Relaxed surfaces of Zn5Mg3Hf4O16 (P2)

Miller indices refer to the conventional cell with roughly a = 6.1 Å, b = 6.1 Å, c = 8.7 Å, beta = 90.0°. A slab's termination, or an adsorbate's site, needn't be the most stable one. Unless it was free, the lattice is the bulk crystal's, which may come from another functional.

A (001) slab (16 Hf, 12 Mg, 64 O and 20 Zn atoms), relaxed in r2SCAN with the first 58 atoms held:
112
Lattice="8.692 0 0 0.0315 8.692 0 0 0 32.2335" pbc="T T F"
Zn 0.018 2.176 11.777
Zn 4.38 6.522 11.777
O 5.334 1.156 12.789
O 3.336 3.189 12.793
O 1.004 5.502 12.789
O 7.698 7.535 12.793
O 1.158 1.023 12.926
Hf 3.182 1.175 12.887
Mg 5.386 3.321 12.867
O 7.552 3.363 12.947
O 5.519 5.369 12.926
Hf 7.543 5.521 12.887
Mg 1.056 7.667 12.867
O 3.221 7.709 12.947
Zn 2.193 4.334 13.93
Zn 6.555 8.68 13.93
O 5.541 3.236 14.943
O 1.21 7.582 14.943
Zn 0.996 0.92 15.024
O 3.259 0.936 14.953
Hf 7.574 3.144 15.024
Zn 5.358 5.266 15.024
O 7.62 5.282 14.953
Hf 3.244 7.49 15.024
O 7.659 1.11 15.104
O 1.02 3.182 15.094
O 3.329 5.456 15.104
O 5.382 7.528 15.094
Zn 4.414 2.105 16.117
Zn 0.084 6.451 16.117
O 1.1 1.081 17.121
O 7.793 3.121 17.1
O 5.461 5.427 17.121
O 3.462 7.467 17.1
Mg 7.743 0.955 17.181
Hf 1.258 3.105 17.16
Mg 3.413 5.301 17.181
Hf 5.62 7.451 17.16
O 5.578 0.911 17.259
O 3.273 3.252 17.254
O 1.248 5.257 17.259
O 7.635 7.598 17.254
Zn 6.61 4.283 18.27
Zn 2.28 8.629 18.27
O 1.241 3.32 19.244
O 5.603 7.666 19.244
O 7.602 0.99 19.258
Hf 5.579 1.12 19.332
Mg 3.414 3.293 19.332
O 3.272 5.336 19.258
Hf 1.249 5.466 19.332
Mg 7.775 7.639 19.332
O 3.433 1.12 19.419
O 5.457 3.143 19.406
O 7.794 5.466 19.419
O 1.126 7.489 19.406
Zn 0.054 2.14 20.394
Zn 4.416 6.486 20.394
Zn 4.342 2.153 8.246
O 3.138 3.419 8.429
O 1.114 1.204 8.509
O 7.738 3.069 8.503
O 5.384 5.422 8.531
O 3.519 7.499 8.486
O 5.585 0.931 8.586
Mg 7.785 1.012 8.627
Mg 3.351 5.464 8.618
O 7.467 7.783 8.647
Hf 1.008 3.187 8.678
O 1.314 5.222 8.689
Hf 5.543 7.37 8.683
Zn 2.227 8.589 9.436
Zn 6.618 4.306 9.541
O 7.569 1.032 10.689
O 5.395 3.159 10.724
O 1.202 3.344 10.655
O 3.233 5.372 10.686
Hf 1.199 5.576 10.669
O 5.57 7.683 10.668
Mg 7.765 7.679 10.664
Hf 5.567 1.146 10.77
O 3.431 1.199 10.778
Mg 3.343 3.367 10.764
O 7.761 5.505 10.795
O 1.102 7.568 10.774
O 5.369 1.122 21.425
O 3.363 3.193 21.428
O 1.022 5.501 21.428
Mg 1.12 7.681 21.44
O 1.207 0.991 21.471
Hf 3.233 1.202 21.541
Mg 5.398 3.299 21.528
O 7.581 3.294 21.539
O 5.555 5.338 21.466
Hf 7.551 5.47 21.467
O 7.759 7.475 21.467
O 3.268 7.658 21.551
Zn 2.196 4.212 22.703
Zn 6.551 8.589 22.655
O 3.174 0.835 23.524
Hf 7.634 2.99 23.523
Hf 3.472 7.502 23.525
Zn 1.079 1.099 23.581
O 5.702 3.462 23.571
O 7.702 5.197 23.594
Zn 5.21 5.294 23.569
O 7.705 1.033 23.684
O 0.966 3.095 23.719
O 3.205 5.526 23.71
O 5.438 7.318 23.696
O 1.346 7.759 23.762
Zn 0.238 6.409 23.978

A (001) slab (8 Hf, 6 Mg, 32 O and 10 Zn atoms), relaxed in r2SCAN with the first 28 atoms held:
56
Lattice="6.1351 0 0 0 6.1573 0 0 0 31.2207" pbc="T T F"
Zn 4.606 1.549 11.777
O 0.096 4.614 12.793
O 2.946 4.595 12.789
Mg 1.449 0.002 12.867
O 0.093 1.542 12.926
O 2.948 1.566 12.947
Hf 1.414 3.083 12.887
Zn 4.613 4.613 13.93
O 1.618 0.052 14.943
Zn 0.051 1.355 15.024
Hf 3.119 1.427 15.024
O 1.637 2.969 14.953
O 4.619 0.052 15.104
O 4.601 2.969 15.094
Zn 1.625 4.613 16.117
O 0.01 1.542 17.121
O 3.29 1.566 17.1
Mg 4.789 0.002 17.181
Hf 4.824 3.083 17.16
O 0.007 4.614 17.254
O 3.292 4.595 17.259
Zn 1.631 1.549 18.27
O 4.66 3.222 19.244
Mg 0.077 4.742 19.332
Hf 3.144 4.742 19.332
O 4.664 6.084 19.258
O 1.629 3.222 19.419
O 1.625 6.084 19.406
Zn 1.567 4.645 7.797
O 3.294 1.579 8.491
O 6.079 1.576 8.509
O 5.969 4.651 8.538
Mg 4.698 0.079 8.615
O 3.303 4.639 8.606
Hf 4.7 2.964 8.664
Zn 1.616 1.572 9.534
O 4.629 3.224 10.627
Mg 0.025 4.758 10.723
O 1.575 6.096 10.735
O 4.624 6.085 10.653
O 1.59 3.266 10.752
Hf 3.08 4.78 10.764
Zn 4.683 1.546 20.391
O 0.172 1.58 21.424
O 0.139 4.63 21.401
O 3.006 4.599 21.397
Mg 1.468 0.025 21.502
O 3.037 1.556 21.526
Hf 1.467 3.138 21.556
Zn 4.752 4.538 22.712
O 1.573 0.249 23.547
Hf 3.241 1.424 23.507
Zn 0.04 1.46 23.557
O 1.636 2.801 23.555
O 4.702 0.07 23.654
O 4.711 2.835 23.663

A (001) slab (16 Hf, 12 Mg, 64 O and 20 Zn atoms), relaxed in r2SCAN:
112
Lattice="6.1351 0 0 0 12.3147 0 0 0 32.3941" pbc="T T F"
O 1.689 0.025 7.524
O 1.545 2.823 7.526
Zn 0.164 1.382 7.623
O 4.721 0.264 7.663
Hf 3.115 1.451 7.654
O 4.505 2.97 7.715
Zn 1.624 4.149 8.854
Zn 1.609 11.126 8.929
Hf 4.814 3.098 9.646
O 3.241 1.553 9.679
O 0 7.709 9.691
O 3.367 7.713 9.677
Mg 4.816 12.301 9.675
O 0.005 1.574 9.784
O 3.27 4.641 9.804
O 6.119 4.67 9.77
Mg 4.764 6.233 9.791
O 3.314 10.731 9.807
O 6.11 10.727 9.798
Hf 4.769 9.109 9.853
Zn 1.681 7.658 10.685
Zn 1.61 1.57 10.886
O 4.639 3.243 11.798
O 4.671 6.083 11.84
O 4.68 9.358 11.826
O 4.676 12.233 11.806
Mg 0.073 4.747 11.882
Hf 3.15 4.75 11.904
Mg 0.082 10.888 11.883
Hf 3.147 10.922 11.903
O 1.617 3.248 11.975
O 1.625 6.088 11.962
O 1.654 9.389 11.968
O 1.624 12.232 11.958
Zn 4.664 1.571 12.908
Zn 4.659 7.666 13.003
Mg 1.49 0 14.049
O 0.139 4.618 13.974
O 2.988 4.601 13.973
Mg 1.499 6.159 14.037
Hf 1.481 9.228 14.031
O 0.156 10.761 13.961
O 3.015 10.752 13.959
O 0.14 1.544 14.087
O 2.994 1.57 14.103
Hf 1.454 3.09 14.066
O 0.15 7.7 14.111
O 3.005 7.716 14.135
Zn 4.658 4.615 15.115
Zn 4.681 10.766 15.107
O 1.676 0.059 16.111
O 1.686 2.965 16.124
O 1.659 6.21 16.124
O 1.691 9.133 16.117
Zn 0.109 1.366 16.198
Hf 3.189 1.43 16.172
Zn 0.096 7.524 16.196
Hf 3.151 7.587 16.222
O 4.681 0.053 16.27
O 4.65 2.975 16.277
O 4.664 6.217 16.283
O 4.654 9.123 16.27
Zn 1.659 4.609 17.287
Zn 1.682 10.773 17.279
O 0.055 1.542 18.283
O 3.335 1.558 18.259
Mg 4.851 6.158 18.345
O 0.065 7.701 18.307
O 3.346 7.727 18.291
Hf 4.886 9.247 18.328
Mg 4.841 0.002 18.357
Hf 4.859 3.071 18.363
O 0.049 4.604 18.433
O 3.325 4.595 18.435
O 0.066 10.775 18.42
O 3.352 10.759 18.421
Zn 1.681 1.509 19.391
Zn 1.677 7.729 19.486
O 4.686 3.231 20.426
O 4.716 6.075 20.436
O 4.723 9.405 20.419
O 4.715 12.246 20.433
Mg 0.123 4.731 20.511
Hf 3.193 4.764 20.491
Mg 0.132 10.904 20.512
Hf 3.19 10.907 20.49
O 1.66 3.201 20.568
O 1.665 6.075 20.588
O 1.702 9.4 20.596
O 1.669 12.24 20.554
Zn 4.731 7.727 21.508
Zn 4.659 1.501 21.709
Hf 1.571 2.952 22.541
Mg 1.576 0.076 22.603
O 0.23 4.57 22.596
O 3.027 4.574 22.587
O 0.2 7.731 22.61
O 0.221 10.828 22.624
O 3.071 10.799 22.59
O 0.205 1.552 22.703
O 2.973 1.556 22.717
Mg 1.524 6.144 22.719
O 3.099 7.711 22.715
Hf 1.527 9.256 22.749
Zn 4.732 4.969 23.466
Zn 4.716 10.306 23.54
O 1.619 6.421 24.731
Hf 3.225 7.609 24.74
O 1.836 9.127 24.679
Zn 0.041 7.539 24.771
O 4.651 6.183 24.87
O 4.795 8.98 24.868
